Relaxed structures from a DFT study of amorphous Rh65O35; melt-quenched

They can include metastable forms, forms that only their symmetry keeps from distorting, and reference structures, such as a clean host or a free molecule. Many lattices were held, and may come from another functional. Learned potentials proposed many of the starting structures, and made any amorphous part.

A cell of the glass (49 O and 91 Rh atoms), relaxed in PBEsol with its volume free:
140
Lattice="12.0034 0 0 0 12.0034 0 0 0 12.0034" pbc="T T T"
Rh 9.175 2.353 0.244
Rh 11.4 6.69 0.152
Rh 7.579 10.014 0.203
Rh 0.572 10.138 0.198
Rh 4.414 3.289 0.406
O 10 5.148 0.51
O 10.044 8.053 0.477
Rh 5.1 10.913 0.465
O 1.165 2.574 0.581
Rh 2.513 5.105 0.64
Rh 5.109 6.095 0.554
Rh 6.228 1.167 0.715
Rh 11.581 3.84 0.83
Rh 3.599 0.93 1.008
Rh 10.165 10.001 0.951
Rh 1.097 0.506 1.079
Rh 3.576 8.115 1.141
O 6.803 5.407 1.285
O 7.639 8.38 1.395
Rh 8.684 0.082 1.466
O 7.384 2.589 1.49
Rh 1.068 8.287 1.849
Rh 2.799 10.559 1.781
O 10.323 2.695 1.864
Rh 8.719 5.782 1.965
Rh 5.824 8.745 2.019
Rh 2.4 3.028 2.093
O 1.677 6.299 2.12
Rh 10.952 0.875 2.458
Rh 10.448 7.777 2.469
Rh 6.603 4.006 2.626
Rh 4.147 4.819 2.571
Rh 11.955 5.62 2.784
O 4.042 9.274 2.781
Rh 0.335 10.708 2.793
Rh 7.129 10.649 2.886
Rh 4.973 11.928 2.89
Rh 7.359 1.462 3.17
Rh 4.591 2.361 3.327
O 10.113 5.178 3.294
Rh 2.428 0.663 3.378
Rh 9.145 3.442 3.398
Rh 9.663 10.719 3.399
Rh 3.031 6.897 3.512
O 7.909 6.617 3.632
O 0.442 0.51 3.847
O 5.566 5.282 3.844
O 1.503 8.212 3.796
Rh 8.347 8.554 3.774
Rh 6.088 7.199 4.232
Rh 2.287 4.599 4.3
O 1.333 2.889 4.352
O 11.254 9.944 4.456
Rh 9.433 1.242 4.692
Rh 5.072 9.61 4.662
O 7.581 0.479 4.932
O 4.274 7.637 4.894
Rh 1.566 9.796 4.876
O 5.136 11.683 4.88
Rh 9.163 5.741 4.956
Rh 0.79 6.7 4.98
Rh 10.646 8.109 5.069
Rh 11.925 3.97 5.166
Rh 4.742 4.052 5.29
Rh 7.863 10.529 5.348
O 10.954 2.225 5.547
Rh 3.349 11.621 5.533
Rh 2.754 2.233 5.56
Rh 7.886 3.209 5.56
Rh 0.229 0.776 5.8
Rh 6.086 1.415 5.786
O 6.541 4.471 5.887
Rh 10.387 10.976 5.969
O 10.445 4.818 6.146
O 1.501 11.345 6.096
O 6.274 9.739 6.19
Rh 7.416 8.186 6.332
O 4.511 2.459 6.506
O 8.234 6.406 6.536
O 2.418 8.927 6.589
Rh 3.476 7.273 6.716
Rh 1.575 5.177 6.871
O 4.403 5.557 7.014
Rh 11.189 6.447 7.016
Rh 0.523 8.518 6.963
Rh 9.405 1.996 7.099
Rh 6.392 5.871 7.183
O 9.602 11.982 7.401
Rh 9.967 8.733 7.589
O 0.118 1.177 7.682
Rh 2.287 10.573 7.73
O 0.746 3.919 8.093
Rh 10.379 4.201 8.066
Rh 7.288 1.177 8.231
O 6.328 11.488 8.215
Rh 1.665 2.16 8.269
Rh 8.854 6.405 8.38
Rh 4.425 11.866 8.41
Rh 5.002 2.281 8.511
Rh 7.866 3.849 8.482
O 5.896 4.147 8.549
O 2.49 0.34 8.69
Rh 10.924 0.173 8.841
Rh 3.294 5.123 8.848
O 6.087 6.984 8.8
O 3.209 7.093 8.757
O 8.796 9.76 8.78
Rh 4.746 8.394 8.86
Rh 7.347 8.547 8.944
O 3.233 3.164 9.049
O 0.696 8.085 9.051
O 3.562 9.923 9.081
Rh 11.772 9.832 9.233
Rh 9.286 2.012 9.627
Rh 11.077 7.154 9.593
Rh 0.858 4.872 9.874
O 10.753 4.314 9.991
Rh 6.025 5.418 10.073
Rh 6.254 10.835 10.064
O 9.263 6.501 10.293
Rh 2.062 7.498 10.323
O 0.082 0.706 10.415
Rh 9.618 10.376 10.402
O 1.306 10.504 10.435
Rh 6.915 2.446 10.494
Rh 11.541 2.593 10.464
Rh 2.178 0.365 10.739
Rh 4.701 0.986 10.704
Rh 2.347 2.928 10.829
Rh 8.934 4.551 10.817
Rh 8.117 0.262 11.045
Rh 3.133 9.843 11.057
O 5.834 3.843 11.204
O 6.437 6.919 11.301
Rh 5.514 8.724 11.255
O 0.661 5.197 11.816
O 3.263 6.78 11.762
Rh 8.289 7.438 11.814
Rh 10.808 0.242 11.882
O 0.785 8.052 11.875

A cell of the glass (49 O and 91 Rh atoms), relaxed in PBEsol with its volume free:
140
Lattice="11.9896 0 0 0 11.9896 0 0 0 11.9896" pbc="T T T"
O 9.398 7.007 0.194
Rh 11.036 11.533 0.166
Rh 6.101 9.319 0.294
Rh 9.242 4.139 0.432
Rh 10.712 8.586 0.442
Rh 2.464 5.726 0.527
Rh 8.653 0.87 0.648
O 7.445 3.685 0.715
O 6.875 6.304 0.859
O 1.023 11.463 0.876
Rh 0.026 6.319 1.104
O 3.902 11.122 1.21
O 11.386 2.382 1.336
O 7.725 9.869 1.256
Rh 5.204 7.003 1.42
Rh 3.706 9.181 1.427
Rh 1.06 9.521 1.391
O 3.187 1.724 1.471
Rh 3.814 3.592 1.542
Rh 1.319 2.264 1.568
O 3.273 7.191 1.698
Rh 6.342 0.99 1.845
O 4.856 5.144 2.12
Rh 9.591 6.008 2.095
O 0.858 7.732 2.274
Rh 10.57 0.896 2.43
Rh 6.443 3.597 2.36
Rh 8.868 8.614 2.43
Rh 10.868 10.242 2.459
Rh 10.395 3.539 2.657
Rh 8.252 11.173 2.656
Rh 3.896 0.318 2.801
Rh 0.949 4.602 2.826
Rh 7.156 6.381 2.836
Rh 1.128 11.82 2.852
O 2.834 4.034 3.271
Rh 8.276 1.975 3.385
Rh 11.18 7.66 3.374
O 3.781 9.124 3.43
Rh 2.595 7.373 3.518
O 9.295 0.352 3.892
O 5.258 3.437 3.895
Rh 0.199 2.247 3.992
Rh 5.104 7.581 4.022
Rh 8.416 4.467 4.065
Rh 4.352 5.205 4.091
Rh 6.343 0.325 4.247
Rh 7.147 9.171 4.194
O 3.653 1.298 4.406
Rh 10.887 5.245 4.433
O 10.858 10.462 4.38
Rh 8.859 7.047 4.474
O 1.626 11.008 4.61
Rh 3.63 10.655 4.71
O 5.652 10.466 4.783
Rh 2.498 2.709 4.893
Rh 0.373 9.367 4.908
Rh 6.577 2.864 5.163
Rh 1.165 6.148 5.287
O 1.829 7.996 5.254
Rh 9.946 2.776 5.442
Rh 6.605 5.844 5.373
Rh 9.539 9.475 5.407
O 1.423 4.244 5.614
Rh 1.041 0.641 5.785
O 7.472 0.073 5.964
Rh 9.472 0.052 5.955
Rh 4.707 1.25 6.019
Rh 10.953 7.358 5.959
O 4.735 7.843 6.021
O 4.085 4.994 6.079
Rh 6.608 8.275 6.515
O 11.349 11.883 6.541
Rh 3.116 8.792 6.561
Rh 0.345 3.021 6.699
Rh 8.165 4.2 6.658
Rh 6.064 10.807 6.726
O 8.478 8.653 6.853
Rh 10.593 4.953 6.992
Rh 8.641 6.605 6.97
Rh 5.098 3.589 7.136
Rh 7.766 1.618 7.197
Rh 2.368 4.744 7.271
Rh 11.497 10.073 7.29
Rh 4.512 6.408 7.402
Rh 3.066 11.398 7.364
Rh 2.804 2.222 7.515
O 1.636 9.827 7.539
O 4.427 9.945 7.554
O 5.758 1.764 7.684
O 1.621 0.654 7.753
O 11.348 8.151 7.803
Rh 8.838 10.343 7.837
Rh 0.627 6.603 7.992
Rh 10.221 1.32 8.056
O 7.996 3.249 8.381
O 11.813 2.407 8.495
O 6.342 11.24 8.606
O 3.623 5.12 8.753
Rh 6.909 7.123 8.932
Rh 4.824 0.564 8.987
O 10.376 4.649 9.011
O 8.898 6.879 8.976
O 4.982 7.517 8.97
Rh 1.969 8.563 9.04
Rh 0.383 4.3 9.195
Rh 6.707 4.39 9.294
Rh 10.137 8.491 9.346
Rh 0.538 0.791 9.416
Rh 7.974 0.191 9.5
O 3.473 1.924 9.488
Rh 4.432 9.392 9.472
Rh 10.445 11.172 9.549
Rh 7.086 9.695 9.641
Rh 9.423 3.137 9.832
Rh 2.309 6.04 9.937
Rh 4.279 3.741 10.06
O 1.352 11.183 10.099
O 4.094 11.141 10.269
O 6.211 0.775 10.482
Rh 9.795 5.885 10.488
O 5.47 5.139 10.573
Rh 0.086 7.143 10.618
O 8.602 8.843 10.551
Rh 0.214 9.655 10.591
O 8.54 1.648 10.768
Rh 4.756 6.843 10.929
O 11.575 1.148 11.052
Rh 1.877 3.771 11.206
Rh 11.438 3.046 11.422
O 4.402 8.786 11.362
Rh 3.198 1.592 11.477
Rh 6.718 2.386 11.466
Rh 7.573 7.415 11.471
Rh 2.259 8.132 11.466
Rh 8.811 10.534 11.62
Rh 2.535 11.241 11.605
O 4.818 2.903 11.791
O 11.003 4.968 11.894
Rh 5.303 11.803 11.961

A cell of the glass (49 O and 91 Rh atoms), relaxed in PBEsol with its volume free:
140
Lattice="11.9794 0 0 0 11.9794 0 0 0 11.9794" pbc="T T T"
O 0.67 9.968 0.108
Rh 1.775 6.007 0.239
Rh 6.111 0.131 0.454
Rh 4.843 9.894 0.612
Rh 7.479 9.9 0.618
Rh 7.181 2.553 0.729
Rh 8.777 4.842 0.704
Rh 1.796 3.251 0.768
Rh 11.407 4.652 0.922
Rh 2.347 9.574 0.9
Rh 0.772 11.736 0.934
Rh 6.245 5.803 1.001
Rh 3.832 7.421 0.951
Rh 3.453 0.035 1.055
Rh 11.221 7.229 1.108
Rh 4.298 2.417 1.352
Rh 10.729 2.203 1.51
Rh 8.467 7.297 1.459
O 0.673 1.679 1.555
O 8.878 3.088 1.584
Rh 3.697 4.918 1.676
Rh 8.475 0.197 1.802
Rh 10.509 10.561 1.857
Rh 6.237 8.248 2.155
Rh 1.382 7.683 2.317
O 10.014 6.998 2.648
Rh 1.361 5.147 2.748
Rh 5.928 3.941 2.833
Rh 6.215 10.834 2.812
Rh 6.524 1.429 2.924
O 11.489 4.697 2.932
O 4.206 11.619 2.859
Rh 3.733 9.762 3.104
Rh 1.321 0.897 3.249
Rh 2.68 3.07 3.214
O 3.226 7.801 3.212
Rh 8.368 9.442 3.163
Rh 4.843 6.51 3.348
Rh 1.218 10.071 3.282
Rh 7.306 6.046 3.425
Rh 10.895 8.581 3.393
O 10.349 2.455 3.498
Rh 8.563 3.668 3.468
Rh 10.637 0.534 3.676
O 11.168 10.564 3.784
Rh 10.165 5.604 4.018
Rh 3.822 1.053 4.135
Rh 8.227 11.794 4.257
Rh 5.614 8.839 4.539
O 5.691 1.066 4.746
O 2.09 5.242 4.693
O 11.465 7.108 4.693
Rh 11.82 2.562 4.821
O 5.803 3.935 4.826
Rh 2.275 7.203 4.839
O 1.619 11.633 4.754
Rh 3.989 4.554 4.903
O 8.485 6.632 4.95
O 1.82 9.133 5.106
O 3.328 2.612 5.222
Rh 6.987 2.48 5.351
Rh 9.912 10.217 5.366
O 8.295 3.93 5.493
O 10.951 4.434 5.477
Rh 6.095 11.268 5.53
O 8.497 1.204 5.649
Rh 3.118 10.548 5.642
Rh 7.826 8.509 5.725
Rh 4.63 6.942 5.853
Rh 0.379 5.704 6.13
Rh 0.384 0.052 6.276
Rh 7.449 5.592 6.317
Rh 10.594 7.674 6.324
O 4.406 9.096 6.29
O 1.016 1.92 6.364
Rh 10.267 1.611 6.571
O 11.602 10.262 6.625
O 1.769 6.973 6.727
O 6.905 9.928 6.696
O 6.51 7.238 6.796
Rh 9.647 4.041 6.949
Rh 0.924 8.806 6.893
O 3.432 0.111 7.006
Rh 2.847 2.06 7.081
O 9.231 10.876 7.125
Rh 7.884 0.322 7.311
O 2.582 3.98 7.362
O 9.082 8.251 7.416
Rh 5.317 0.351 7.731
Rh 4.388 4.61 7.697
O 6.383 4.68 7.731
Rh 0.786 4.158 7.937
O 4.288 6.608 7.854
Rh 5.338 9.803 7.855
O 4.602 2.561 7.975
Rh 6.658 2.649 7.971
Rh 2.024 11.338 8.179
Rh 0.193 1.716 8.278
O 8.511 3.151 8.331
Rh 10.807 10.976 8.291
Rh 8.801 6.622 8.397
O 10.89 4.446 8.47
Rh 11.501 6.348 8.556
Rh 2.571 7.266 8.563
O 0.678 8.001 8.749
Rh 6.085 7.476 8.875
Rh 9.484 1.573 8.98
O 3.587 10.216 8.998
Rh 10.112 8.684 9.215
O 6.36 10.506 9.464
O 0.541 10.832 9.451
Rh 7.008 0.435 9.709
Rh 6.073 4.821 9.713
O 10.218 0.018 9.887
Rh 4.905 2.143 9.921
Rh 1.772 5.138 9.903
O 9.004 5.416 9.93
Rh 7.678 9.151 10.131
Rh 11.077 3.362 10.243
Rh 8.517 3.624 10.405
Rh 0.494 9.041 10.417
Rh 4.687 11.346 10.358
Rh 2.273 1.841 10.516
Rh 3.888 6.471 10.539
Rh 3.393 8.921 10.48
Rh 0.038 0.522 10.627
O 1.109 3.442 10.727
Rh 10.573 6.243 10.85
O 7.974 1.774 10.959
Rh 7.857 6.644 10.965
O 3.091 0.185 11.1
Rh 3.785 4.051 11.214
O 0.287 7.274 11.412
Rh 5.821 7.928 11.398
Rh 8.792 11.829 11.374
O 11.031 1.957 11.556
O 5.664 4.543 11.564
Rh 9.699 8.784 11.697
O 5.487 1.925 11.807
O 10.193 10.629 11.946

A cell of the glass (49 O and 91 Rh atoms), relaxed in PBEsol with its volume free:
140
Lattice="11.9825 0 0 0 11.9825 0 0 0 11.9825" pbc="T T T"
O 0.841 10.036 0.014
O 10.461 10.778 0.08
Rh 1.756 5.987 0.182
Rh 6.113 0.095 0.408
Rh 4.839 9.861 0.631
Rh 7.262 2.47 0.694
Rh 1.836 3.21 0.74
Rh 7.424 9.777 0.664
Rh 8.754 4.846 0.754
Rh 11.406 4.666 0.901
Rh 3.835 7.365 0.94
Rh 2.384 9.531 0.938
Rh 0.874 11.779 0.91
Rh 3.498 0.019 1.044
Rh 6.227 5.813 1.005
Rh 11.229 7.264 1.064
Rh 4.343 2.396 1.366
Rh 8.494 7.376 1.43
Rh 10.741 2.192 1.53
O 0.682 1.67 1.578
O 8.914 3.059 1.58
Rh 8.414 0.035 1.697
Rh 3.691 4.882 1.677
Rh 10.642 10.767 1.977
Rh 6.227 8.208 2.246
Rh 1.393 7.644 2.315
O 10.029 7.05 2.612
Rh 1.35 5.118 2.725
Rh 5.98 3.923 2.808
Rh 6.198 10.813 2.822
Rh 6.581 1.413 2.889
O 11.466 4.724 2.908
O 4.193 11.607 2.871
Rh 8.434 9.524 3.117
Rh 3.743 9.743 3.123
Rh 2.688 3.055 3.216
O 3.225 7.772 3.236
Rh 1.309 0.903 3.289
Rh 4.83 6.465 3.35
Rh 1.226 10.067 3.268
Rh 7.337 6.049 3.386
Rh 10.921 8.624 3.363
O 10.397 2.456 3.525
Rh 8.576 3.644 3.461
Rh 10.702 0.563 3.923
O 11.223 10.583 3.895
Rh 10.141 5.64 3.988
Rh 3.805 1.027 4.155
Rh 8.238 11.849 4.22
Rh 5.586 8.849 4.586
O 5.688 1.087 4.705
O 2.073 5.242 4.683
O 11.432 7.138 4.68
O 5.785 3.943 4.798
Rh 2.247 7.197 4.841
O 1.628 11.678 4.817
Rh 11.863 2.656 4.857
Rh 3.971 4.549 4.913
O 8.468 6.653 4.939
O 1.805 9.142 5.091
O 3.326 2.593 5.235
Rh 6.972 2.502 5.332
Rh 9.881 10.19 5.373
O 8.283 3.951 5.487
O 10.913 4.475 5.47
Rh 6.092 11.302 5.517
O 8.479 1.231 5.648
Rh 7.807 8.533 5.713
Rh 3.083 10.554 5.692
Rh 4.604 6.94 5.851
Rh 0.344 5.725 6.127
Rh 0.391 0.08 6.317
Rh 7.423 5.609 6.306
Rh 10.571 7.687 6.324
O 4.377 9.103 6.311
O 1.014 1.953 6.406
Rh 10.26 1.615 6.561
O 11.604 10.288 6.62
O 1.739 6.979 6.73
O 6.888 9.956 6.689
O 6.482 7.248 6.798
Rh 0.898 8.813 6.869
Rh 9.625 4.052 6.951
O 3.439 0.118 7.059
Rh 2.851 2.068 7.097
O 9.212 10.902 7.115
Rh 7.862 0.347 7.302
O 2.535 3.989 7.308
O 9.053 8.278 7.405
Rh 4.321 4.635 7.748
O 6.341 4.698 7.719
Rh 5.333 0.348 7.776
O 4.24 6.627 7.847
Rh 6.625 2.664 7.94
Rh 0.737 4.155 7.938
Rh 5.335 9.8 7.86
O 4.584 2.601 7.993
Rh 0.194 1.684 8.342
O 8.483 3.173 8.326
Rh 10.787 10.99 8.272
Rh 2.018 11.424 8.266
Rh 8.772 6.655 8.4
O 10.857 4.453 8.485
Rh 11.452 6.359 8.536
Rh 2.527 7.257 8.567
O 0.632 8.007 8.727
Rh 6.111 7.485 8.878
Rh 9.43 1.578 8.98
O 3.572 10.197 9.002
Rh 10.096 8.713 9.2
O 6.399 10.491 9.449
O 0.495 10.859 9.465
Rh 6.066 4.838 9.707
Rh 7.063 0.443 9.76
Rh 4.929 2.142 9.927
Rh 1.893 5.013 9.865
O 9.008 5.454 9.932
O 10.104 11.955 9.854
Rh 7.677 9.135 10.151
Rh 11.058 3.375 10.272
Rh 4.735 11.313 10.342
Rh 8.49 3.673 10.395
Rh 0.508 9.051 10.394
Rh 2.188 1.699 10.497
Rh 3.901 6.465 10.513
Rh 3.372 8.901 10.48
Rh 11.894 0.495 10.65
O 1.131 3.358 10.712
Rh 10.578 6.268 10.834
O 8.065 1.821 10.898
Rh 7.884 6.664 10.989
O 3.156 0.148 11.099
Rh 3.837 4.045 11.235
Rh 8.747 11.338 11.212
O 0.309 7.276 11.38
Rh 5.819 7.911 11.406
O 10.992 1.966 11.581
O 5.715 4.541 11.566
Rh 9.799 8.967 11.703
O 5.532 1.908 11.807
